Relaxed point defects in CdC5O5N2H5 (P21/c)

Each is one defect in a periodic cell, named by the atoms that it adds and removes. Nearby atoms may have rearranged, and its site needn't be the most stable one. Unless it was free, the lattice is the bulk crystal's, which may come from another functional.

One Cd vacancy (C40Cd7H40N16O40), relaxed in r2SCAN+rVV10:
143
Lattice="10.2587 -6.2463 0.1131 -20.5174 0 -0.2261 -11.9423 12.4927 -11.0727" pbc="T T T"
O -23.326 10.826 -11.171
H -18.726 8.03 -11.135
C -26.599 10.863 -11.121
O -13.106 10.617 -10.982
H -15.427 10.666 -11.012
H -8.483 8.022 -10.921
C -16.491 10.815 -10.902
C -22.775 9.747 -10.763
C -15.569 7.507 -10.705
C -12.505 9.59 -10.585
C -5.317 7.531 -10.503
C -28.595 10.898 -10.302
N -16.824 7.638 -10.223
H -14.712 7.31 -10.081
C -18.487 11.033 -10.114
N -6.571 7.663 -10.019
N -27.277 10.773 -9.984
H -4.453 7.299 -9.884
N -17.18 10.798 -9.774
O -23.035 9.182 -9.694
H -2.68 5.708 -9.567
O -20.592 4.615 -9.504
H -13.336 5.447 -9.542
H -22.604 7.097 -9.495
O -12.74 8.999 -9.502
O -10.447 5.166 -9.276
O -23.266 6.458 -9.185
H -17.16 7.56 -9.236
C -19.398 4.587 -9.147
C -9.257 4.875 -8.953
Cd -11.279 7.298 -8.96
H -6.846 7.657 -9.031
O -13.232 6.086 -8.802
O -9.032 7.79 -8.666
H -24.384 9.238 -8.68
H -14.256 9.219 -8.482
H -14.013 6.057 -8.213
O -18.262 7.386 -8.104
O -18.993 4.49 -7.951
O -14.873 2.987 -7.916
O -4.8 2.866 -7.817
O -8.878 4.648 -7.775
H -21.317 4.768 -7.802
Cd -16.822 4.095 -7.585
H -11.121 4.561 -7.475
N -21.018 7.751 -7.502
C -8.635 7.971 -7.483
Cd -6.638 4.193 -7.387
O -17.679 1.948 -7.294
H -14.784 2.245 -7.289
H -4.577 2.292 -7.056
O -15.441 5.895 -7.136
H -23.117 7.574 -7.13
O -5.325 5.987 -6.983
C -8.327 1.732 -6.949
H -3.224 4.642 -6.778
N -21.613 4.77 -6.807
C -11.857 1.474 -6.642
N -0.711 1.474 -6.627
H -13.515 4.293 -6.623
C -9.747 1.624 -6.518
N -11.391 4.54 -6.486
C 0.617 1.654 -6.305
C -22.888 4.686 -6.348
O -7.587 2.453 -6.213
C -15.636 6.51 -6.059
C -26.032 6.61 -6.147
C -12.651 4.436 -5.995
H -19.711 4.902 -5.841
O -15.149 1.412 -5.701
C -20.783 4.852 -5.743
O -4.763 1.3 -5.589
H -9.472 4.824 -5.575
C -1.376 1.474 -5.49
O -17.349 4.92 -5.469
H -2.44 1.352 -5.365
C -10.535 4.694 -5.449
N -11.581 1.58 -5.3
O -7.249 5.068 -5.301
C -10.259 1.684 -5.176
C -6.462 -0.302 -4.985
C -22.793 4.704 -4.968
C 0.737 1.759 -4.942
C 3.668 -0.179 -4.821
C -12.524 4.543 -4.624
N -21.473 4.825 -4.613
H -12.282 1.545 -4.507
N -0.527 1.644 -4.451
H -18.921 1.908 -4.538
N -11.202 4.706 -4.305
H -9.761 1.745 -4.218
H -7.441 3.935 -3.951
H -17.707 4.009 -3.99
O -4.486 4.231 -4.045
O -6.657 0.303 -3.903
O -17.007 0.415 -3.948
O -4.495 -1.955 -3.775
C -13.555 -1.732 -3.813
Cd -15.624 2.206 -3.622
C -3.279 -1.762 -3.45
H -0.803 1.63 -3.466
Cd -5.341 2.162 -3.511
O -13.353 1.543 -3.348
O -3.147 1.515 -3.173
O -17.547 3.404 -3.238
O -7.23 3.387 -3.165
H -8.133 0.148 -2.953
H -18.462 0.161 -2.9
H -8.132 -2.95 -2.619
H 2.2 -3.04 -2.562
O -13.182 -1.62 -2.613
O -8.972 0.185 -2.443
O -2.887 -1.617 -2.265
Cd -10.927 -1.055 -2.253
C -12.958 1.337 -2.157
H -15.214 -1.408 -2.063
Cd -0.631 -1.067 -1.969
O 1.335 0.068 -2.017
C -2.747 1.332 -1.995
H -5.087 -1.457 -1.86
O -9.602 -2.84 -1.773
O -11.786 1.037 -1.823
H -8.856 0.786 -1.677
O -1.553 1.052 -1.679
H -19.135 0.812 -1.582
O 0.733 -2.923 -1.541
N -5.041 -4.563 -1.322
N 5.19 -4.561 -1.124
N -15.512 -1.447 -1.088
H -7.491 -1.14 -1.05
C -3.733 -4.804 -1.002
H 2.874 -1.272 -1.006
N -5.377 -1.453 -0.879
C 6.501 -4.794 -0.811
C -9.757 -3.387 -0.628
C -16.773 -1.42 -0.613
C 0.529 -3.501 -0.446
C -6.642 -1.313 -0.41
C -5.717 -4.61 -0.184
O -9.129 -4.374 -0.224
H -13.585 -1.702 -0.17
O 1.136 -4.535 -0.061
C 4.522 -4.596 0.02

In in place of one Cd atom (C40Cd7H40InN16O40, charge +1), loosely relaxed in r2SCAN+rVV10:
144
Lattice="10.2587 -6.2463 0.1131 -10.2587 -6.2463 -0.1131 -1.6836 -6.2463 -10.9596" pbc="T T T"
H -8.365 -10.658 -10.963
C -6.322 -14.178 -10.928
C 3.955 -14.145 -10.861
O -2.807 -14.341 -10.762
H 1.86 -10.693 -10.838
O -2.752 -7.94 -10.795
C -5.19 -11.135 -10.591
C -2.171 -15.352 -10.398
C 5.041 -11.11 -10.433
C -2.186 -9.015 -10.443
C -8.305 -13.901 -10.122
N -6.446 -10.991 -10.078
C 1.972 -13.934 -10.011
H -4.323 -11.293 -9.971
N 3.778 -10.984 -9.935
N -6.984 -14.128 -9.789
H 5.902 -11.25 -9.804
N 3.308 -14.123 -9.711
H -3.148 -13.296 -9.361
H -2.992 -6.98 -9.446
O -2.304 -15.921 -9.261
O -2.372 -9.589 -9.337
O -0.242 -7.121 -9.298
O -0.24 -13.609 -9.22
H -6.701 -10.945 -9.085
In -11.258 -11.412 -9.001
C 0.974 -7.449 -8.96
C 0.993 -13.825 -8.931
Cd -1.028 -11.469 -8.904
H 3.51 -10.938 -8.944
O -9.179 -10.755 -8.806
O -3.018 -12.621 -8.663
O 1.19 -10.797 -8.662
O -2.874 -6.304 -8.719
H -3.859 -9.498 -8.351
H 6.392 -9.449 -8.214
H -3.82 -12.581 -8.091
H -3.672 -6.272 -8.128
O -4.672 -9.539 -7.8
O 1.32 -7.583 -7.761
O 1.408 -13.956 -7.744
O 5.57 -9.49 -7.687
C -8.705 -10.667 -7.613
Cd -6.593 -8.287 -7.644
C 1.601 -10.683 -7.472
Cd 3.588 -8.309 -7.485
H -0.925 -14.07 -7.432
O -7.484 -10.454 -7.371
H -0.936 -7.943 -7.366
O 2.826 -10.439 -7.176
O -5.283 -12.748 -7.117
H -4.553 -10.177 -7.058
O 5.131 -12.745 -7.044
H 5.695 -10.119 -6.937
N -0.714 -11.031 -6.702
N -0.749 -4.802 -6.747
H -3.318 -14.387 -6.542
C -9.677 -10.831 -6.539
H -3.325 -8.215 -6.478
N -1.185 -14.126 -6.439
C 0.619 -10.828 -6.401
N -1.196 -7.933 -6.381
C -5.479 -12.175 -6.01
C -2.444 -14.253 -5.927
C 4.89 -12.164 -5.948
C -2.452 -8.056 -5.865
H 0.741 -13.815 -5.558
O -4.884 -11.127 -5.634
C -1.358 -11.058 -5.551
O 5.465 -11.109 -5.561
C -1.409 -4.844 -5.599
O -7.011 -7.608 -5.493
H 0.737 -7.62 -5.51
H -2.469 -4.998 -5.465
C -0.319 -13.961 -5.41
H -2.416 -11.207 -5.402
C -0.323 -7.757 -5.36
O 3.126 -7.598 -5.323
C -6.434 -6.55 -5.117
C 0.71 -4.505 -5.064
C 0.764 -10.743 -5.038
C 3.732 -6.557 -4.937
N -0.552 -4.664 -4.573
N -0.49 -10.882 -4.525
C -2.299 -7.955 -4.505
C 7.959 -7.929 -4.451
H 1.635 -10.583 -4.424
H 1.569 -4.332 -4.434
N -0.964 -13.988 -4.259
N -0.964 -7.765 -4.208
H -7.394 -8.571 -4.037
O -6.662 -5.96 -4.027
H 2.836 -8.579 -3.898
O 3.536 -5.982 -3.833
O -4.511 -8.279 -3.708
O 5.744 -8.259 -3.675
H -0.824 -4.706 -3.579
H -0.753 -10.91 -3.533
Cd -5.308 -10.424 -3.461
Cd 4.967 -10.394 -3.384
C -3.282 -8.063 -3.427
C 6.971 -8.04 -3.377
O -7.307 -9.248 -3.329
O -3.078 -4.8 -3.262
O -3.061 -11.042 -3.208
O 2.977 -9.231 -3.174
H 2.14 -12.377 -2.914
H 2.096 -6.15 -2.828
H -8.092 -9.23 -2.739
H 2.189 -9.272 -2.594
O 1.346 -12.359 -2.329
O 1.294 -6.128 -2.256
O -2.866 -7.939 -2.239
O 7.383 -7.914 -2.187
C -2.666 -4.935 -2.074
C -2.665 -11.161 -2.014
H -5.207 -7.809 -2.006
Cd -0.65 -7.311 -2.007
H 5.029 -7.77 -1.92
Cd 9.596 -7.266 -1.948
O -1.441 -5.17 -1.779
O -1.441 -11.388 -1.697
H 1.493 -11.731 -1.596
O 0.715 -2.828 -1.569
O 0.735 -9.171 -1.506
H 1.402 -5.456 -1.544
N -4.979 -4.604 -1.298
H -7.599 -7.42 -1.165
N 5.265 -4.608 -1.155
N -5.484 -7.754 -1.014
H 2.642 -7.448 -1.03
C -3.646 -4.808 -0.996
N 4.768 -7.734 -0.926
C 6.598 -4.79 -0.838
C -6.743 -7.583 -0.53
C 0.506 -3.42 -0.475
C 0.522 -9.745 -0.418
C 3.512 -7.606 -0.414
H -3.582 -8.1 -0.098
C -5.625 -4.57 -0.149
O 1.074 -4.488 -0.116
O 1.082 -10.824 -0.033
H 6.697 -8.039 -0.049
C 4.605 -4.582 -0.012

In in place of one Cd atom (C40Cd7H40InN16O40, charge -1), loosely relaxed in r2SCAN+rVV10:
144
Lattice="10.2587 -6.2463 0.1131 -10.2587 -6.2463 -0.1131 -1.6836 -6.2463 -10.9596" pbc="T T T"
H -8.374 -10.712 -10.991
H 5.014 -14.324 -10.864
C -6.225 -14.123 -10.911
O -2.813 -14.111 -10.943
H 1.894 -10.753 -10.835
O -2.964 -8.145 -10.805
C 3.953 -14.174 -10.74
C -2.133 -15.137 -10.608
C -5.184 -11.137 -10.631
C 5.093 -11.138 -10.498
C -2.305 -9.153 -10.436
N -6.444 -11.056 -10.119
H -4.314 -11.31 -10.019
N 3.833 -11.071 -9.98
C 1.955 -13.962 -9.939
H 5.964 -11.322 -9.887
C 2.068 -7.943 -9.889
N -6.834 -14.258 -9.746
O -2.328 -15.819 -9.574
N 3.275 -14.192 -9.608
In -11.296 -11.83 -9.598
H -3.083 -13.274 -9.432
O -2.522 -9.794 -9.368
H -3.404 -7.135 -9.282
O -0.256 -13.579 -9.214
H -6.717 -11.076 -9.127
O -0.13 -8.211 -9.05
H 3.57 -11.095 -8.988
C 0.942 -13.876 -8.893
Cd -0.984 -11.437 -8.87
O -8.975 -11.215 -8.901
C 1.101 -8.067 -8.791
O -2.956 -12.659 -8.674
O 1.319 -11.013 -8.609
O -3.348 -6.474 -8.566
H -3.715 -15.803 -8.433
H -3.954 -9.542 -8.42
H -3.753 -12.653 -8.099
H -4.154 -6.547 -8.005
O -4.731 -9.537 -7.811
O 1.303 -14.098 -7.696
C -8.663 -10.912 -7.723
O 5.809 -9.544 -7.66
O 1.569 -8.017 -7.606
Cd -6.768 -8.461 -7.495
H -0.868 -8.097 -7.467
C 1.714 -10.814 -7.424
O -7.454 -10.625 -7.366
Cd 3.785 -8.444 -7.424
H -0.834 -14.168 -7.248
O -5.151 -12.817 -7.076
O 2.938 -10.579 -7.124
H -4.578 -10.187 -7.089
H 5.874 -10.303 -7.047
N -0.776 -4.867 -6.982
O 4.799 -12.877 -6.909
N -0.623 -11.057 -6.675
C -9.721 -10.904 -6.724
H -3.297 -8.302 -6.628
N -1.183 -7.986 -6.478
H -3.234 -14.451 -6.404
C 0.708 -10.864 -6.363
N -1.118 -14.147 -6.265
C -5.391 -12.194 -6.006
C -2.452 -8.084 -5.997
C -1.474 -4.801 -5.863
C -2.382 -14.255 -5.772
C 4.674 -12.246 -5.827
H -2.54 -4.935 -5.753
O -4.833 -11.116 -5.654
H 0.705 -7.574 -5.567
O 5.326 -11.211 -5.513
C -1.293 -11.013 -5.539
H 0.79 -13.795 -5.364
H -2.357 -11.132 -5.406
C -0.36 -7.704 -5.442
O -7.245 -7.604 -5.29
O 3.262 -7.631 -5.286
C 0.617 -4.471 -5.252
C -0.272 -13.927 -5.231
C 0.822 -10.705 -5.004
C -6.607 -6.571 -4.938
C 3.818 -6.555 -4.93
N -0.664 -4.557 -4.799
C -2.368 -7.859 -4.644
H 1.454 -4.287 -4.594
N -0.445 -10.796 -4.508
H 1.678 -10.52 -4.377
C 7.995 -7.851 -4.301
N -1.048 -7.615 -4.32
N -0.936 -13.888 -4.089
H -7.512 -8.597 -3.928
H 2.895 -8.518 -3.895
O -4.593 -8.208 -3.902
O 3.576 -5.932 -3.86
O -6.749 -5.962 -3.843
H -0.977 -4.512 -3.828
O 5.762 -8.169 -3.564
C -3.381 -7.914 -3.594
H -0.721 -10.793 -3.514
Cd -5.337 -10.336 -3.488
Cd 4.934 -10.331 -3.395
O -3.083 -10.839 -3.27
O -7.392 -9.308 -3.255
C 6.981 -7.914 -3.253
O -3.071 -4.599 -3.293
O 2.977 -9.163 -3.154
H 2.112 -5.999 -2.876
H 2.125 -12.294 -2.724
H 2.152 -9.124 -2.603
H 2.124 -3.029 -2.494
O -3.01 -7.676 -2.408
O 1.3 -5.944 -2.327
O 1.354 -12.22 -2.113
C -2.658 -11.01 -2.089
O 7.364 -7.703 -2.068
Cd -0.734 -7.092 -2.147
C -2.659 -4.762 -2.105
H -5.21 -7.627 -1.928
O -1.421 -11.206 -1.817
O 0.681 -8.822 -1.787
H 5.083 -7.712 -1.809
O -1.428 -4.964 -1.816
Cd 9.623 -7.135 -1.726
H 1.443 -5.335 -1.57
H 1.521 -11.488 -1.478
O 0.753 -2.736 -1.449
N -4.979 -4.545 -1.322
N 5.28 -4.554 -1.183
H -7.601 -7.613 -0.968
H 2.682 -7.375 -0.976
C -3.644 -4.727 -1.027
N -5.452 -7.697 -0.937
C 6.621 -4.73 -0.892
N 4.799 -7.7 -0.821
C 0.675 -9.332 -0.622
C -6.703 -7.744 -0.387
C 0.514 -3.403 -0.405
C 3.532 -7.565 -0.34
O 1.504 -10.183 -0.23
C -5.63 -4.598 -0.176
H -3.478 -7.915 -0.13
O 1.134 -4.455 -0.072
C 4.639 -4.616 -0.031

In in place of one Cd atom (C40Cd7H40InN16O40, atomic moments summing to 0.7 μB), loosely relaxed in r2SCAN+rVV10:
144
Lattice="10.2587 -6.2463 0.1131 -10.2587 -6.2463 -0.1131 -1.6836 -6.2463 -10.9596" pbc="T T T"
H -8.373 -10.647 -10.971
C -6.309 -14.176 -10.912
C 3.95 -14.142 -10.867
H 1.87 -10.695 -10.807
O -2.768 -7.95 -10.81
O -2.785 -14.279 -10.743
C -5.192 -11.154 -10.619
C 5.061 -11.103 -10.471
C -2.122 -15.357 -10.439
C -2.187 -9.012 -10.444
C -8.294 -13.887 -10.093
N -6.444 -10.999 -10.098
C 1.985 -13.925 -9.979
H -4.323 -11.34 -10.007
H 5.944 -11.209 -9.864
N 3.809 -10.975 -9.945
N -6.972 -14.127 -9.773
N 3.327 -14.113 -9.704
H -3.024 -13.331 -9.459
H -2.982 -6.981 -9.427
O -2.367 -9.575 -9.33
O -2.29 -15.915 -9.238
O -0.219 -7.115 -9.231
O -0.195 -13.56 -9.146
In -11.239 -11.347 -9.057
H -6.693 -10.966 -9.104
C 1.029 -13.807 -8.879
Cd -1.027 -11.45 -8.888
H 3.561 -10.929 -8.95
C 0.994 -7.447 -8.913
O -2.982 -12.616 -8.756
O -9.128 -10.762 -8.803
O -2.84 -6.338 -8.683
O 1.202 -10.775 -8.64
H -3.8 -15.723 -8.411
H -3.838 -9.501 -8.357
H -3.767 -12.64 -8.171
H -3.66 -6.262 -8.134
O -4.651 -9.548 -7.804
O 5.62 -9.512 -7.768
O 1.464 -13.964 -7.7
O 1.365 -7.604 -7.723
C -8.68 -10.679 -7.606
Cd -6.567 -8.308 -7.625
H -0.932 -14.08 -7.457
Cd 3.636 -8.337 -7.469
C 1.614 -10.673 -7.449
H -0.918 -7.876 -7.352
O -7.46 -10.467 -7.333
O -5.254 -12.777 -7.115
O 2.842 -10.448 -7.149
H -4.537 -10.195 -7.069
O 5.11 -12.743 -7.036
H 5.74 -10.13 -7.013
N -0.728 -4.812 -6.775
N -0.698 -11.018 -6.68
H -3.32 -14.41 -6.574
N -1.193 -14.136 -6.46
C -9.662 -10.845 -6.541
H -3.313 -8.18 -6.496
C 0.635 -10.814 -6.374
N -1.186 -7.906 -6.368
C -2.451 -14.264 -5.952
C -5.466 -12.192 -6.017
C 4.865 -12.152 -5.945
C -2.449 -8.03 -5.869
H 0.728 -13.823 -5.571
O -4.893 -11.129 -5.648
O 5.427 -11.087 -5.569
C -1.405 -4.854 -5.636
C -1.344 -11.047 -5.531
O -7.012 -7.608 -5.474
H 0.732 -7.603 -5.468
H -2.467 -5.003 -5.515
C -0.332 -13.97 -5.427
H -2.403 -11.198 -5.386
C -0.33 -7.74 -5.33
O 3.158 -7.626 -5.311
C -6.451 -6.539 -5.105
C 0.701 -4.529 -5.063
C 0.773 -10.728 -5.01
C 3.75 -6.575 -4.936
N -0.567 -4.686 -4.59
N -0.482 -10.87 -4.501
C -2.319 -7.941 -4.506
C 7.945 -7.938 -4.475
H 1.638 -10.558 -4.39
H 1.551 -4.363 -4.421
N -0.98 -13.997 -4.278
N -0.988 -7.754 -4.187
H -7.415 -8.561 -4.033
O 3.569 -12.191 -3.907
H 2.781 -8.58 -3.801
O -4.54 -8.267 -3.75
O 3.545 -5.99 -3.838
O 5.727 -8.254 -3.703
H -0.848 -4.757 -3.596
H -0.742 -10.902 -3.505
Cd -5.345 -10.408 -3.484
Cd 4.911 -10.374 -3.4
C -3.313 -8.053 -3.44
C 6.956 -8.049 -3.402
O -3.127 -11.037 -3.259
O -7.341 -9.258 -3.343
O -3.125 -4.797 -3.298
O 2.923 -9.23 -3.082
H 2.094 -12.323 -2.828
H 2.084 -6.15 -2.824
H -8.112 -9.226 -2.733
H 2.12 -9.275 -2.49
O 1.264 -6.099 -2.285
O 1.313 -12.366 -2.237
O -2.913 -7.93 -2.249
O 7.366 -7.936 -2.211
C -2.705 -11.178 -2.074
C -2.692 -4.943 -2.115
H -5.2 -7.785 -1.983
Cd 9.592 -7.288 -1.96
H 4.987 -7.775 -1.914
Cd -0.659 -7.388 -1.941
O -1.486 -11.432 -1.788
O -1.466 -5.184 -1.847
O 0.719 -9.187 -1.562
H 1.389 -5.452 -1.556
O 0.716 -2.837 -1.567
H 1.381 -11.708 -1.498
N -4.992 -4.597 -1.312
N 5.245 -4.616 -1.162
H -7.588 -7.375 -1.13
N -5.475 -7.74 -0.992
H 2.608 -7.482 -0.976
C -3.659 -4.817 -1.021
N 4.744 -7.738 -0.916
C 6.584 -4.796 -0.873
C -6.732 -7.561 -0.5
C 0.511 -3.418 -0.467
C 0.478 -9.713 -0.4
C 3.497 -7.608 -0.379
C -5.632 -4.564 -0.159
O 1.085 -10.849 -0.054
H -3.567 -8.101 -0.079
H 6.689 -8.035 -0.074
O 1.091 -4.476 -0.098
C 4.613 -4.582 -0.004

In in place of one Cd atom (C40Cd7H40InN16O40, charge +1), loosely relaxed in HSE06:
144
Lattice="10.2587 -6.2463 0.1131 -10.2587 -6.2463 -0.1131 -1.6836 -6.2463 -10.9596" pbc="T T T"
H -8.349 -10.648 -10.983
C -6.336 -14.178 -10.906
H 1.87 -10.683 -10.857
O -2.788 -14.339 -10.756
C 3.947 -14.147 -10.843
O -2.736 -7.941 -10.793
C -5.19 -11.139 -10.616
C 5.032 -11.117 -10.457
C -2.168 -15.35 -10.393
C -2.184 -9.015 -10.441
C -8.307 -13.885 -10.105
N -6.439 -10.986 -10.107
C 1.98 -13.926 -9.991
H -4.324 -11.299 -10.001
N 3.777 -10.981 -9.96
N -6.994 -14.118 -9.774
H 5.893 -11.261 -9.833
N 3.308 -14.119 -9.697
H -2.989 -6.971 -9.461
H -3.155 -13.287 -9.371
O -2.301 -15.93 -9.27
O -2.379 -9.593 -9.348
O -0.232 -7.102 -9.281
O -0.222 -13.594 -9.192
H -6.696 -10.939 -9.12
In -11.261 -11.41 -9.012
H 3.507 -10.932 -8.976
C 1.002 -13.809 -8.909
Cd -1.041 -11.46 -8.909
C 0.972 -7.431 -8.942
O -9.198 -10.743 -8.824
O -2.887 -6.281 -8.752
O -3.045 -12.596 -8.691
O 1.172 -10.78 -8.673
H -3.855 -9.505 -8.341
H 6.4 -9.46 -8.204
H -3.825 -12.587 -8.098
H -3.662 -6.279 -8.139
O -4.651 -9.519 -7.773
O 1.323 -7.568 -7.756
O 1.426 -13.94 -7.735
O 5.592 -9.476 -7.663
C -8.718 -10.656 -7.644
Cd -6.579 -8.285 -7.647
C 1.59 -10.666 -7.494
Cd 3.594 -8.304 -7.481
H -0.923 -14.068 -7.399
O -7.505 -10.446 -7.406
H -0.938 -7.946 -7.327
O 2.807 -10.421 -7.203
O -5.272 -12.761 -7.098
O -5.112 -6.508 -7.143
H -4.55 -10.172 -7.048
H 5.702 -10.117 -6.927
N -0.743 -4.8 -6.764
N -0.709 -11.027 -6.715
C -9.679 -10.821 -6.559
H -3.31 -14.396 -6.514
N -1.186 -14.124 -6.412
C 0.616 -10.818 -6.415
H -3.321 -8.231 -6.444
N -1.2 -7.936 -6.348
C -5.48 -12.178 -6.008
C -2.437 -14.258 -5.903
C 4.899 -12.167 -5.948
C -2.45 -8.067 -5.835
O -4.901 -11.13 -5.635
C -1.35 -11.062 -5.571
O 5.457 -11.113 -5.561
C -1.402 -4.847 -5.624
H 0.729 -13.808 -5.538
O -6.99 -7.606 -5.493
H 0.723 -7.613 -5.485
H -2.459 -5.008 -5.488
C -0.327 -13.959 -5.39
H -2.405 -11.216 -5.421
C -0.333 -7.756 -5.334
O 3.133 -7.592 -5.324
C 0.758 -10.737 -5.06
C -6.428 -6.547 -5.122
C 0.7 -4.498 -5.091
C 3.726 -6.553 -4.941
N -0.49 -10.885 -4.551
N -0.555 -4.665 -4.602
H 1.628 -10.574 -4.451
C -2.301 -7.967 -4.483
H 1.557 -4.321 -4.465
C 7.963 -7.938 -4.434
N -0.969 -13.992 -4.246
N -0.973 -7.77 -4.19
H -7.403 -8.579 -4.052
O 3.589 -12.198 -3.933
H 2.831 -8.584 -3.907
O 3.521 -5.972 -3.851
O -4.497 -8.29 -3.678
H -0.755 -10.915 -3.566
O 5.76 -8.275 -3.649
H -0.828 -4.707 -3.614
Cd -5.322 -10.427 -3.465
Cd 4.956 -10.402 -3.39
O -7.337 -9.27 -3.363
C -3.276 -8.076 -3.396
C 6.98 -8.056 -3.357
O -3.087 -4.821 -3.269
O -3.078 -11.062 -3.217
O 2.955 -9.251 -3.2
H 2.145 -12.366 -2.907
H 2.1 -6.141 -2.817
H -8.098 -9.222 -2.749
H 2.188 -9.262 -2.6
O 1.372 -12.378 -2.304
O -2.847 -7.949 -2.222
O 7.398 -7.932 -2.179
O 1.322 -6.151 -2.22
C -2.672 -4.95 -2.091
C -2.675 -11.18 -2.034
H -5.204 -7.814 -1.974
Cd -0.643 -7.314 -2.002
H 5.03 -7.774 -1.89
Cd 9.611 -7.278 -1.943
O -1.453 -5.185 -1.809
O -1.459 -11.408 -1.726
H 1.501 -11.736 -1.586
O 0.724 -2.821 -1.551
O 0.745 -9.164 -1.487
H 1.41 -5.463 -1.527
N -4.975 -4.608 -1.315
N 5.266 -4.613 -1.17
H -7.589 -7.41 -1.14
N -5.485 -7.755 -0.989
H 2.652 -7.44 -0.998
C -3.651 -4.817 -1.012
N 4.769 -7.736 -0.901
C 6.59 -4.8 -0.855
C -6.736 -7.574 -0.507
C 0.506 -3.418 -0.471
C 0.521 -9.741 -0.411
C 3.521 -7.6 -0.388
C -5.612 -4.566 -0.169
H -3.598 -8.108 -0.074
O 1.057 -4.486 -0.114
O 1.067 -10.82 -0.031
H 6.686 -8.046 -0.033
C 4.612 -4.578 -0.032

In in place of one Cd atom (C40Cd7H40InN16O40, atomic moments summing to 0.6 μB), relaxed in HSE06:
144
Lattice="10.2587 -6.2463 0.1131 -10.2587 -6.2463 -0.1131 -1.6836 -6.2463 -10.9596" pbc="T T T"
H -8.355 -10.635 -10.991
C -6.323 -14.177 -10.887
C 3.94 -14.143 -10.848
H 1.883 -10.684 -10.821
O -2.752 -7.956 -10.813
O -2.765 -14.28 -10.736
C -5.191 -11.159 -10.648
C 5.057 -11.111 -10.498
C -2.116 -15.359 -10.442
C -2.186 -9.015 -10.448
C -8.292 -13.87 -10.072
N -6.436 -10.994 -10.128
C 1.992 -13.915 -9.957
H -4.324 -11.348 -10.04
N 3.813 -10.973 -9.972
H 5.94 -11.224 -9.898
N -6.979 -14.117 -9.753
N 3.326 -14.106 -9.689
H -3.028 -13.32 -9.472
H -2.982 -6.978 -9.444
O -2.301 -15.924 -9.257
O -2.376 -9.582 -9.348
O -0.21 -7.092 -9.206
O -0.178 -13.545 -9.106
In -11.249 -11.335 -9.084
H -6.685 -10.956 -9.139
H 3.564 -10.926 -8.983
C 1.04 -13.789 -8.853
Cd -1.038 -11.446 -8.891
C 0.994 -7.426 -8.893
O -3.01 -12.591 -8.79
O -9.143 -10.739 -8.815
O -2.856 -6.317 -8.72
O 1.182 -10.755 -8.649
H -3.796 -15.733 -8.4
H -3.833 -9.507 -8.348
H -3.768 -12.646 -8.179
H -3.654 -6.272 -8.148
O -4.629 -9.527 -7.779
O 1.488 -13.939 -7.687
O 5.642 -9.495 -7.74
O 1.369 -7.587 -7.715
C -8.685 -10.662 -7.632
Cd -6.554 -8.295 -7.628
C 1.604 -10.655 -7.471
Cd 3.645 -8.328 -7.473
H -0.932 -14.075 -7.423
O -7.472 -10.455 -7.369
H -0.92 -7.87 -7.31
O 2.823 -10.429 -7.18
O -5.239 -12.786 -7.094
H -4.534 -10.188 -7.061
O -5.137 -6.502 -7.131
H 5.746 -10.127 -7.001
N -0.724 -4.805 -6.793
N -0.697 -11.012 -6.693
C -9.666 -10.836 -6.567
H -3.314 -14.416 -6.543
H -3.31 -8.188 -6.462
N -1.195 -14.133 -6.433
C 0.627 -10.804 -6.393
N -1.191 -7.902 -6.332
C -5.464 -12.192 -6.014
C -2.447 -14.27 -5.926
C 4.867 -12.153 -5.941
C -2.448 -8.036 -5.838
O -4.907 -11.128 -5.653
C -1.398 -4.858 -5.662
H 0.717 -13.818 -5.555
O 5.414 -11.089 -5.57
C -1.336 -11.049 -5.548
O -6.996 -7.61 -5.47
H -2.457 -5.013 -5.54
C -0.339 -13.969 -5.408
H -2.391 -11.204 -5.398
H 0.717 -7.597 -5.437
C -0.342 -7.737 -5.301
O 3.167 -7.621 -5.312
C -6.45 -6.54 -5.108
C 0.695 -4.527 -5.096
C 0.77 -10.722 -5.036
C 3.748 -6.573 -4.942
N -0.566 -4.693 -4.624
N -0.478 -10.874 -4.527
C -2.318 -7.95 -4.482
C 7.952 -7.948 -4.456
H 1.544 -4.361 -4.456
H 1.634 -10.552 -4.421
N -0.981 -14.003 -4.265
N -0.996 -7.76 -4.165
H -7.424 -8.57 -4.043
O 3.557 -12.184 -3.926
O 3.534 -5.982 -3.858
H 2.778 -8.585 -3.81
O -4.532 -8.283 -3.721
O 5.743 -8.268 -3.673
H -0.847 -4.765 -3.637
H -0.739 -10.907 -3.537
Cd -5.358 -10.417 -3.48
Cd 4.907 -10.384 -3.395
O -7.371 -9.277 -3.369
C -3.314 -8.069 -3.415
C 6.965 -8.066 -3.379
O -3.148 -11.061 -3.269
O -3.134 -4.818 -3.307
O 2.904 -9.249 -3.108
H 2.095 -12.313 -2.822
H 2.093 -6.143 -2.814
H -8.12 -9.221 -2.741
H 2.121 -9.27 -2.499
O 1.291 -6.121 -2.255
O 1.342 -12.39 -2.207
O 7.385 -7.957 -2.201
O -2.906 -7.95 -2.236
C -2.714 -11.197 -2.097
C -2.694 -4.959 -2.137
Cd 9.604 -7.296 -1.959
H -5.205 -7.79 -1.945
H 4.979 -7.778 -1.88
Cd -0.654 -7.405 -1.931
O -1.475 -5.199 -1.878
O -1.502 -11.448 -1.822
O 0.727 -2.835 -1.552
H 1.386 -11.716 -1.487
O 0.73 -9.182 -1.546
H 1.399 -5.46 -1.543
N -4.985 -4.6 -1.328
N 5.247 -4.62 -1.175
H -7.584 -7.361 -1.098
N -5.481 -7.741 -0.96
C -3.66 -4.826 -1.042
N 4.737 -7.74 -0.888
H 2.61 -7.475 -0.941
C 6.578 -4.807 -0.893
C -6.731 -7.549 -0.472
C 0.513 -3.42 -0.464
C 0.476 -9.714 -0.398
C 3.499 -7.602 -0.35
C -5.618 -4.559 -0.181
O 1.069 -10.847 -0.056
H -3.585 -8.112 -0.055
H 6.676 -8.041 -0.062
O 1.077 -4.477 -0.098
C 4.621 -4.579 -0.022
